Relaxed point defects in Ta4AlC3 (P63/mmc)

Each is one defect in a periodic cell, named by the atoms that it adds and removes. Nearby atoms may have rearranged, and its site needn't be the most stable one. Unless it was free, the lattice is the bulk crystal's, which may come from another functional.

One interstitial He atom (Al6C18HeTa24), relaxed in r2SCAN with the lattice free:
49
Lattice="-4.6928 -2.7094 0 4.6928 -2.7094 0 0 0 24.4186" pbc="T T T"
Ta 0.012 -3.622 1.243
Ta -1.559 -0.901 1.243
Ta 1.563 -0.913 1.243
C -1.559 -4.506 2.525
C -3.11 -1.82 2.525
C -0.008 -1.82 2.525
Ta -1.559 -2.715 3.726
Ta 1.569 -2.715 3.694
Ta 0.005 -0.006 3.694
Al 0.716 -4.029 6.034
Al 3.134 -2.798 6.034
Al 0.859 -1.319 6.034
He -1.559 -2.715 6.607
Ta 1.569 -2.715 8.437
Ta 0.005 -0.006 8.437
Ta -1.559 -2.715 8.517
C -1.559 -4.506 9.651
C -3.11 -1.82 9.651
C -0.008 -1.82 9.651
Ta 0.025 -3.63 10.93
Ta 3.134 -3.595 10.93
Ta 1.55 -0.921 10.93
C -1.559 -2.715 12.266
C 1.569 -2.715 12.274
C 0.005 -0.006 12.274
Ta -3.129 -1.809 13.594
Ta 0.011 -1.809 13.594
Ta 3.134 -1.818 13.594
C 0.003 -3.617 14.869
C -1.559 -0.912 14.869
C 1.572 -0.908 14.869
Ta -1.559 -2.715 16.069
Ta 1.569 -2.715 16.077
Ta 0.005 -0.006 16.077
Al -3.122 -1.813 18.294
Al 0.004 -1.813 18.294
Al 3.134 -1.811 18.294
Ta -1.559 -2.715 20.517
Ta 1.569 -2.715 20.515
Ta 0.005 -0.006 20.515
C 0.004 -3.618 21.721
C -1.559 -0.911 21.721
C 1.571 -0.908 21.721
Ta -3.126 -1.811 22.996
Ta 0.007 -1.811 22.996
Ta 3.134 -1.815 22.996
C -1.559 -2.715 24.32
C 1.569 -2.715 24.317
C 0.005 -0.006 24.317
